Relaxed surfaces of CuScW2O8 (C2/c)

Miller indices refer to the conventional cell with roughly a = 9.6 Å, b = 11.7 Å, c = 5.1 Å, beta = 91.0°. A slab's termination, or an adsorbate's site, needn't be the most stable one. Unless it was free, the lattice is the bulk crystal's, which may come from another functional.

A (110) slab with O2H added as an adsorbate (Cu2HO18Sc2W4, net moment 1 μB), relaxed in r2SCAN with the first 6 atoms held:
27
Lattice="4.9499 0 0 0.0835 7.4964 0 0 0 23.2985" pbc="T T F"
O 0.791 3.388 6.096
O 2.945 4.717 7.358
W 1.417 3.639 7.645
O 2.228 2.056 8.026
O 0.526 5.557 7.974
Cu 1.349 7.147 8.714
O 4.815 3.317 8.807
O 3.319 7.069 8.908
W 3.885 5.335 8.969
Sc 3.715 1.683 9.355
O 2.409 4.363 9.752
O 0.508 0.708 10.109
O 4.675 5.377 10.647
O 2.738 1.781 11.077
Sc 1.337 4.408 11.48
W 1.252 0.729 11.799
O 2.132 6.597 11.82
O 0.306 2.663 11.914
O 4.611 0.424 12.741
O 2.96 4.019 12.738
Cu 3.788 6.002 12.656
W 3.716 2.379 13.077
O 0.395 5.197 13.266
O 2.189 1.365 13.428
O 4.405 2.632 14.62
O 0.61 5.129 14.651
H 0.284 4.223 14.861
